Relaxed structures from a DFT study of AlEt3 adsorbed on Ge(100)-(2×1), with one Cl on each dimer atom

They can include metastable forms and reference structures, such as a clean host or a free molecule. Learned potentials proposed many of the starting structures, and made any amorphous part.

A slab (AlC6Cl8Ge56H31), relaxed in r2SCAN+rVV10 with the first 32 atoms held:
102
Lattice="11.3135 0 0 0 11.3135 0 0 0 32" pbc="T T F"
H 3.676 0.848 5.005
H 9.331 0.846 5
H 4.809 1.98 5.005
H 10.467 1.982 5
H 0.846 3.675 5
H 6.505 3.676 5.005
H 1.982 4.811 5
H 7.637 4.809 5.005
H 3.675 6.503 5
H 9.333 6.505 5.005
H 4.811 7.639 5
H 10.465 7.637 5.005
H 0.848 9.333 5.005
H 6.503 9.331 5
H 1.98 10.465 5.005
H 7.639 10.467 5
Ge 2.828 0 5.937
Ge 8.485 0 5.937
Ge 0 2.828 5.937
Ge 5.657 2.828 5.937
Ge 2.828 5.657 5.937
Ge 8.485 5.657 5.937
Ge 0 8.485 5.937
Ge 5.657 8.485 5.937
Ge 1.414 1.414 7.351
Ge 7.071 1.414 7.351
Ge 4.243 4.243 7.351
Ge 9.899 4.243 7.351
Ge 1.414 7.071 7.351
Ge 7.071 7.071 7.351
Ge 4.243 9.899 7.351
Ge 9.899 9.899 7.351
Ge 11.294 0.019 8.758
Ge 2.809 2.848 8.759
Ge 8.505 2.808 8.756
Ge 0.02 5.637 8.756
Ge 5.638 5.676 8.758
Ge 2.847 8.466 8.757
Ge 8.465 8.506 8.759
Ge 5.676 11.294 8.757
Ge 4.242 1.411 10.094
Ge 7.072 4.24 10.091
Ge 9.904 7.073 10.091
Ge 1.414 9.898 10.094
Ge 9.898 1.414 10.243
Ge 1.412 4.243 10.243
Ge 4.241 7.071 10.242
Ge 7.07 9.903 10.245
Ge 5.661 2.824 11.465
Ge 8.491 5.655 11.458
Ge 0.002 8.485 11.471
Ge 2.828 11.31 11.468
Ge 8.484 0.004 11.702
Ge 11.311 2.828 11.698
Ge 2.825 5.66 11.696
Ge 5.652 8.489 11.694
Ge 1.476 1.348 13.006
Ge 7.003 1.479 13.021
Ge 4.3 4.171 12.997
Ge 9.836 4.311 13.009
Ge 7.14 7.011 12.99
Ge 1.352 7.135 13.017
Ge 9.962 9.837 13.01
Ge 4.176 9.962 13.015
Ge 6.177 5.138 14.229
Ge 5.131 0.518 14.275
Ge 3.344 2.305 14.264
Ge 7.969 3.353 14.273
Ge 10.791 6.18 14.269
Ge 9.007 7.961 14.258
Ge 2.304 9.008 14.274
Ge 0.52 10.792 14.265
Cl 5.521 5.846 16.194
Cl 11.307 0.004 16.282
Cl 8.521 2.846 16.285
Cl 2.786 2.873 16.257
Cl 11.297 5.677 16.295
Cl 2.804 8.492 16.3
Cl 8.483 8.458 16.279
Cl 5.663 11.277 16.281
H 5.729 2.769 17.463
H 2.885 5.584 17.626
H 8.226 5.597 18.066
C 5.652 2.994 18.535
C 2.943 5.613 18.717
H 4.635 2.688 18.806
Al 5.873 4.939 18.773
H 4.505 7.114 18.848
H 7.11 7.805 18.777
C 7.674 5.703 19.011
H 6.574 1.072 19.082
H 7.701 2.425 19.063
H 2.722 4.602 19.071
H 2.131 6.26 19.062
C 4.319 6.089 19.192
C 6.672 2.141 19.301
C 7.687 7.171 19.457
H 8.697 7.589 19.509
H 8.242 5.093 19.726
H 4.319 6.172 20.291
H 6.56 2.255 20.383
H 7.237 7.291 20.446

A slab (AlC6Cl8Ge56H31), relaxed in r2SCAN+rVV10 with the first 32 atoms held:
102
Lattice="11.3135 0 0 0 11.3135 0 0 0 32" pbc="T T F"
H 3.676 0.848 5.005
H 9.331 0.846 5
H 4.809 1.98 5.005
H 10.467 1.982 5
H 0.846 3.675 5
H 6.505 3.676 5.005
H 1.982 4.811 5
H 7.637 4.809 5.005
H 3.675 6.503 5
H 9.333 6.505 5.005
H 4.811 7.639 5
H 10.465 7.637 5.005
H 0.848 9.333 5.005
H 6.503 9.331 5
H 1.98 10.465 5.005
H 7.639 10.467 5
Ge 2.828 0 5.937
Ge 8.485 0 5.937
Ge 0 2.828 5.937
Ge 5.657 2.828 5.937
Ge 2.828 5.657 5.937
Ge 8.485 5.657 5.937
Ge 0 8.485 5.937
Ge 5.657 8.485 5.937
Ge 1.414 1.414 7.351
Ge 7.071 1.414 7.351
Ge 4.243 4.243 7.351
Ge 9.899 4.243 7.351
Ge 1.414 7.071 7.351
Ge 7.071 7.071 7.351
Ge 4.243 9.899 7.351
Ge 9.899 9.899 7.351
Ge 11.294 0.019 8.758
Ge 2.808 2.848 8.757
Ge 8.506 2.808 8.757
Ge 0.019 5.638 8.757
Ge 5.638 5.676 8.758
Ge 2.847 8.466 8.758
Ge 8.466 8.505 8.758
Ge 5.677 11.292 8.756
Ge 4.24 1.411 10.089
Ge 7.072 4.24 10.092
Ge 9.9 7.072 10.093
Ge 1.413 9.9 10.094
Ge 9.9 1.415 10.245
Ge 1.414 4.243 10.244
Ge 4.242 7.07 10.242
Ge 7.071 9.899 10.244
Ge 2.826 0.002 11.467
Ge 5.657 2.82 11.461
Ge 8.487 5.655 11.464
Ge 0.001 8.485 11.469
Ge 8.486 0 11.699
Ge 0.001 2.829 11.7
Ge 2.828 5.657 11.697
Ge 5.655 8.486 11.696
Ge 1.48 1.354 13.013
Ge 7.003 1.475 13.01
Ge 4.306 4.169 12.998
Ge 9.838 4.312 13.01
Ge 7.14 7.01 13.004
Ge 1.353 7.136 13.012
Ge 9.963 9.837 13.011
Ge 4.178 9.964 13.005
Ge 6.184 5.126 14.24
Ge 5.136 0.513 14.271
Ge 3.355 2.304 14.273
Ge 7.977 3.337 14.269
Ge 10.797 6.181 14.271
Ge 9.008 7.964 14.265
Ge 2.308 9.012 14.263
Ge 0.523 10.792 14.263
Cl 5.465 5.741 16.208
Cl 2.821 2.839 16.284
Cl 8.552 2.774 16.257
Cl 0.032 5.664 16.282
Cl 2.826 8.52 16.287
Cl 8.448 8.486 16.274
Cl 0.006 11.298 16.287
Cl 5.665 11.265 16.275
H 5.734 2.858 17.535
H 8.561 5.65 17.541
H 5.811 8.113 18.227
C 5.718 2.806 18.628
C 8.348 5.565 18.615
H 3.533 6.964 18.597
H 5.057 1.974 18.892
H 6.728 2.531 18.942
H 4.241 4.359 18.943
H 8.704 4.565 18.887
Al 6.4 5.706 18.869
H 10.225 6.587 19.145
C 5.595 7.492 19.108
H 8.818 7.642 19.127
C 5.272 4.135 19.243
C 9.155 6.632 19.37
C 4.087 7.479 19.387
H 3.662 8.483 19.477
H 6.119 7.998 19.93
H 5.22 4.032 20.337
H 3.859 6.948 20.315
H 9.053 6.52 20.453

A slab (AlC6Cl8Ge56H31), relaxed in r2SCAN+rVV10 with the first 32 atoms held:
102
Lattice="11.3135 0 0 0 11.3135 0 0 0 32" pbc="T T F"
H 3.676 0.848 5.005
H 9.331 0.846 5
H 4.809 1.98 5.005
H 10.467 1.982 5
H 0.846 3.675 5
H 6.505 3.676 5.005
H 1.982 4.811 5
H 7.637 4.809 5.005
H 3.675 6.503 5
H 9.333 6.505 5.005
H 4.811 7.639 5
H 10.465 7.637 5.005
H 0.848 9.333 5.005
H 6.503 9.331 5
H 1.98 10.465 5.005
H 7.639 10.467 5
Ge 2.828 0 5.937
Ge 8.485 0 5.937
Ge 0 2.828 5.937
Ge 5.657 2.828 5.937
Ge 2.828 5.657 5.937
Ge 8.485 5.657 5.937
Ge 0 8.485 5.937
Ge 5.657 8.485 5.937
Ge 1.414 1.414 7.351
Ge 7.071 1.414 7.351
Ge 4.243 4.243 7.351
Ge 9.899 4.243 7.351
Ge 1.414 7.071 7.351
Ge 7.071 7.071 7.351
Ge 4.243 9.899 7.351
Ge 9.899 9.899 7.351
Ge 11.292 0.021 8.757
Ge 8.504 2.809 8.758
Ge 2.808 2.85 8.756
Ge 0.019 5.638 8.757
Ge 5.638 5.676 8.758
Ge 2.847 8.467 8.758
Ge 8.465 8.505 8.758
Ge 5.677 11.294 8.757
Ge 4.245 1.419 10.088
Ge 7.072 4.243 10.094
Ge 9.898 7.07 10.093
Ge 1.413 9.902 10.092
Ge 9.899 1.415 10.245
Ge 1.413 4.244 10.244
Ge 4.242 7.072 10.243
Ge 7.071 9.9 10.244
Ge 2.828 0.009 11.459
Ge 5.658 2.828 11.466
Ge 8.485 5.657 11.468
Ge 11.312 8.486 11.464
Ge 8.484 0 11.7
Ge 11.312 2.83 11.698
Ge 2.829 5.659 11.698
Ge 5.656 8.485 11.698
Ge 1.483 1.356 13.007
Ge 7.005 1.476 13.012
Ge 4.306 4.178 13.005
Ge 9.835 4.307 13.012
Ge 7.133 7.006 13.01
Ge 1.344 7.135 13.008
Ge 9.959 9.829 13.008
Ge 4.177 9.974 12.999
Ge 2.298 9.022 14.245
Ge 5.131 0.525 14.271
Ge 3.348 2.316 14.271
Ge 7.961 3.351 14.263
Ge 6.177 5.131 14.261
Ge 10.791 6.178 14.271
Ge 8.999 7.962 14.273
Ge 0.502 10.812 14.265
Cl 11.214 0.089 16.238
Cl 3.026 8.406 16.211
Cl 8.47 2.849 16.29
Cl 2.821 2.875 16.276
Cl 0.052 5.637 16.27
Cl 5.656 5.625 16.284
Cl 8.428 8.489 16.275
Cl 5.672 11.303 16.281
H 11.239 8.684 17.426
H 2.775 11.252 17.487
H 2.709 6.044 18.193
C 0.083 8.516 18.5
C 2.731 0.034 18.576
H 4.95 7.256 18.575
H 10.958 7.528 18.686
H 1.719 0.366 18.82
H 3.412 0.848 18.845
Al 2.024 8.428 18.826
H 9.559 9.603 19.03
C 2.899 6.675 19.071
H 4.139 9.788 19.088
H 11.017 10.582 19.12
C 10.622 9.578 19.292
C 3.084 10.03 19.272
C 4.402 6.734 19.365
H 4.854 5.743 19.47
H 2.382 6.159 19.893
H 4.606 7.281 20.29
H 10.68 9.399 20.369
H 3.025 10.169 20.361

A slab (AlC6Cl8Ge56H31), relaxed in r2SCAN+rVV10 with the first 32 atoms held:
102
Lattice="11.3135 0 0 0 11.3135 0 0 0 32" pbc="T T F"
H 3.676 0.848 5.005
H 9.331 0.846 5
H 4.809 1.98 5.005
H 10.467 1.982 5
H 0.846 3.675 5
H 6.505 3.676 5.005
H 1.982 4.811 5
H 7.637 4.809 5.005
H 3.675 6.503 5
H 9.333 6.505 5.005
H 4.811 7.639 5
H 10.465 7.637 5.005
H 0.848 9.333 5.005
H 6.503 9.331 5
H 1.98 10.465 5.005
H 7.639 10.467 5
Ge 2.828 0 5.937
Ge 8.485 0 5.937
Ge 0 2.828 5.937
Ge 5.657 2.828 5.937
Ge 2.828 5.657 5.937
Ge 8.485 5.657 5.937
Ge 0 8.485 5.937
Ge 5.657 8.485 5.937
Ge 1.414 1.414 7.351
Ge 7.071 1.414 7.351
Ge 4.243 4.243 7.351
Ge 9.899 4.243 7.351
Ge 1.414 7.071 7.351
Ge 7.071 7.071 7.351
Ge 4.243 9.899 7.351
Ge 9.899 9.899 7.351
Ge 11.296 0.017 8.758
Ge 2.811 2.848 8.758
Ge 8.505 2.808 8.754
Ge 0.022 5.64 8.755
Ge 5.636 5.678 8.759
Ge 2.846 8.467 8.761
Ge 8.465 8.504 8.758
Ge 5.674 11.291 8.755
Ge 4.242 1.409 10.091
Ge 7.072 4.24 10.089
Ge 9.903 7.072 10.091
Ge 1.413 9.901 10.104
Ge 9.9 1.412 10.237
Ge 1.427 4.259 10.239
Ge 4.241 7.074 10.248
Ge 7.054 9.887 10.241
Ge 5.654 2.826 11.457
Ge 8.486 5.659 11.456
Ge -0.001 8.482 11.477
Ge 2.833 11.312 11.479
Ge 0.01 2.842 11.669
Ge 2.842 5.662 11.717
Ge 5.651 8.473 11.72
Ge 8.471 11.303 11.672
Ge 1.481 1.385 12.993
Ge 7.008 1.464 12.984
Ge 4.352 4.196 13.015
Ge 9.85 4.304 12.981
Ge 7.12 6.963 13.016
Ge 1.359 7.148 13.038
Ge 9.929 9.831 12.996
Ge 4.168 9.956 13.045
Ge 3.369 2.325 14.249
Ge 7.972 3.344 14.201
Ge 0.459 10.855 14.212
Ge 5.14 0.527 14.261
Ge 6.215 5.1 14.321
Ge 10.79 6.173 14.251
Ge 8.99 7.943 14.255
Ge 2.23 9.082 14.288
H 3.749 6.079 15.825
H 4.91 7.421 15.849
Cl 11.209 0.102 16.213
Cl 8.493 2.828 16.24
C 5.801 5.481 16.2
Cl 5.671 0.01 16.285
Cl 2.916 2.873 16.294
Cl 0.018 5.63 16.269
C 4.652 6.463 16.307
Cl 8.425 8.375 16.296
Cl 2.484 8.817 16.413
H 6.73 5.883 16.622
H 5.581 4.517 16.666
H 4.402 6.673 17.348
H 8.899 5.346 17.959
H 6.016 2.708 18.093
H 4.499 4.622 18.948
C 8.709 5.242 19.036
C 5.668 2.796 19.125
H 8.77 3.054 19.1
H 4.787 2.154 19.217
H 10.348 3.81 19.268
Al 6.804 5.55 19.301
Cl 6.215 7.589 19.391
C 9.291 3.911 19.53
C 5.363 4.249 19.514
H 9.248 6.086 19.484
H 6.449 2.367 19.755
H 9.217 3.817 20.616
H 5.032 4.292 20.561

A slab (AlC6Cl8Ge56H31), relaxed in r2SCAN+rVV10 with the first 32 atoms held:
102
Lattice="11.3135 0 0 0 11.3135 0 0 0 32" pbc="T T F"
H 3.676 0.848 5.005
H 9.331 0.846 5
H 4.809 1.98 5.005
H 10.467 1.982 5
H 0.846 3.675 5
H 6.505 3.676 5.005
H 1.982 4.811 5
H 7.637 4.809 5.005
H 3.675 6.503 5
H 9.333 6.505 5.005
H 4.811 7.639 5
H 10.465 7.637 5.005
H 0.848 9.333 5.005
H 6.503 9.331 5
H 1.98 10.465 5.005
H 7.639 10.467 5
Ge 2.828 0 5.937
Ge 8.485 0 5.937
Ge 0 2.828 5.937
Ge 5.657 2.828 5.937
Ge 2.828 5.657 5.937
Ge 8.485 5.657 5.937
Ge 0 8.485 5.937
Ge 5.657 8.485 5.937
Ge 1.414 1.414 7.351
Ge 7.071 1.414 7.351
Ge 4.243 4.243 7.351
Ge 9.899 4.243 7.351
Ge 1.414 7.071 7.351
Ge 7.071 7.071 7.351
Ge 4.243 9.899 7.351
Ge 9.899 9.899 7.351
Ge 11.292 0.021 8.755
Ge 2.806 2.849 8.756
Ge 8.502 2.817 8.757
Ge 0.011 5.64 8.762
Ge 5.639 5.677 8.758
Ge 2.856 8.461 8.752
Ge 8.466 8.504 8.761
Ge 5.68 11.286 8.755
Ge 4.247 1.412 10.077
Ge 7.078 4.255 10.1
Ge 9.886 7.066 10.108
Ge 1.418 9.893 10.074
Ge 9.895 1.42 10.236
Ge 1.41 4.245 10.242
Ge 4.248 7.072 10.246
Ge 7.07 9.893 10.251
Ge 5.665 2.82 11.445
Ge 2.831 11.308 11.441
Ge 8.465 5.673 11.509
Ge 0.012 8.483 11.451
Ge 8.483 0.009 11.691
Ge 11.298 2.838 11.695
Ge 2.835 5.649 11.691
Ge 5.667 8.471 11.718
Ge 1.468 1.338 12.971
Ge 7.019 1.501 13.007
Ge 4.352 4.194 12.977
Ge 9.819 4.302 13.031
Ge 1.355 7.13 13
Ge 9.971 9.838 12.977
Ge 4.175 9.965 12.993
Ge 7.094 6.982 13.093
Ge 5.151 0.515 14.245
Ge 3.361 2.302 14.172
Ge 9.02 7.984 14.248
Ge 7.914 3.397 14.283
Ge 10.789 6.187 14.256
Ge 2.308 9.006 14.251
Ge 0.519 10.794 14.251
Ge 6.105 5.144 14.396
H 4.437 5.794 16.134
Cl 11.303 0.099 16.242
Cl 2.644 2.998 16.154
C 5.444 5.378 16.233
Cl 8.447 2.833 16.299
Cl 11.293 5.701 16.296
Cl 2.886 8.433 16.254
Cl 8.706 8.657 16.273
Cl 5.703 11.294 16.252
H 5.343 4.356 16.609
H 6.335 7.263 16.837
C 6.319 6.217 17.143
H 7.349 5.854 17.174
H 2.954 11.232 17.405
H 0.096 2.901 17.728
H 5.927 6.169 18.162
C 2.866 0.202 18.46
Al 3.072 2.142 18.601
H 1.838 11.249 18.733
Cl 5.087 2.837 18.823
C 0.239 2.958 18.811
H 1.876 4.391 18.794
H 3.741 9.618 19.121
H 4.893 10.952 19.059
H 11.311 1.971 19.214
C 1.667 3.384 19.174
H 10.802 3.655 19.195
C 3.858 10.692 19.292
H 1.762 3.473 20.265
H 3.725 10.863 20.363

A slab (AlC6Cl8Ge56H31), relaxed in r2SCAN+rVV10 with the first 32 atoms held:
102
Lattice="11.3135 0 0 0 11.3135 0 0 0 32" pbc="T T F"
H 3.676 0.848 5.005
H 9.331 0.846 5
H 4.809 1.98 5.005
H 10.467 1.982 5
H 0.846 3.675 5
H 6.505 3.676 5.005
H 1.982 4.811 5
H 7.637 4.809 5.005
H 3.675 6.503 5
H 9.333 6.505 5.005
H 4.811 7.639 5
H 10.465 7.637 5.005
H 0.848 9.333 5.005
H 6.503 9.331 5
H 1.98 10.465 5.005
H 7.639 10.467 5
Ge 2.828 0 5.937
Ge 8.485 0 5.937
Ge 0 2.828 5.937
Ge 5.657 2.828 5.937
Ge 2.828 5.657 5.937
Ge 8.485 5.657 5.937
Ge 0 8.485 5.937
Ge 5.657 8.485 5.937
Ge 1.414 1.414 7.351
Ge 7.071 1.414 7.351
Ge 4.243 4.243 7.351
Ge 9.899 4.243 7.351
Ge 1.414 7.071 7.351
Ge 7.071 7.071 7.351
Ge 4.243 9.899 7.351
Ge 9.899 9.899 7.351
Ge 11.29 0.016 8.755
Ge 2.812 2.844 8.756
Ge 8.502 2.805 8.751
Ge 0.017 5.642 8.759
Ge 5.64 5.682 8.754
Ge 2.849 8.471 8.757
Ge 8.463 8.509 8.762
Ge 5.68 11.288 8.763
Ge 4.244 1.408 10.092
Ge 7.072 4.24 10.081
Ge 9.892 7.075 10.098
Ge 1.41 9.901 10.096
Ge 9.873 1.389 10.236
Ge 1.417 4.245 10.234
Ge 4.274 7.107 10.239
Ge 7.069 9.892 10.266
Ge 5.67 2.82 11.453
Ge 8.467 5.664 11.46
Ge 11.302 8.494 11.478
Ge 2.834 11.304 11.47
Ge 11.285 2.814 11.648
Ge 2.868 5.673 11.646
Ge 8.462 11.307 11.741
Ge 5.679 8.494 11.762
Ge 4.365 4.236 12.95
Ge 1.445 1.361 12.952
Ge 9.812 4.274 12.95
Ge 1.403 7.138 12.957
Ge 6.988 1.497 13.052
Ge 7.122 6.945 13.078
Ge 9.959 9.833 13.07
Ge 4.192 10.003 13.069
Ge 3.271 2.427 14.144
Ge 10.896 6.081 14.167
Ge 9.107 7.834 14.232
Ge 5.031 0.663 14.285
Ge 7.944 3.392 14.271
Ge 2.308 9.006 14.261
Ge 0.55 10.805 14.258
Ge 6.122 5.143 14.406
Cl 6.254 9.06 15.332
Cl 2.675 3.017 16.137
H 4.337 5.616 16.062
Cl 8.716 2.773 16.199
Cl 0.151 5.513 16.169
C 5.422 5.589 16.197
Cl 0.125 0.024 16.301
Cl 2.727 8.461 16.308
Cl 5.274 0.651 16.444
H 5.751 6.606 16.405
Cl 9.074 7.946 16.51
H 8.566 0.003 16.903
H 5.566 3.585 17.049
C 5.826 4.616 17.293
Al 7.184 9.246 17.338
H 6.897 4.656 17.49
C 8.148 10.873 17.813
H 7.446 0.308 18.193
H 5.303 4.877 18.216
H 5.198 8.066 18.333
H 6.605 7.062 18.538
H 9.978 9.888 18.533
C 6.256 8.097 18.625
C 9.261 10.651 18.848
H 9.834 0.252 19.026
H 8.854 10.335 19.811
C 6.381 8.56 20.084
H 6.073 9.601 20.207
H 7.411 8.489 20.44
H 5.765 7.959 20.758
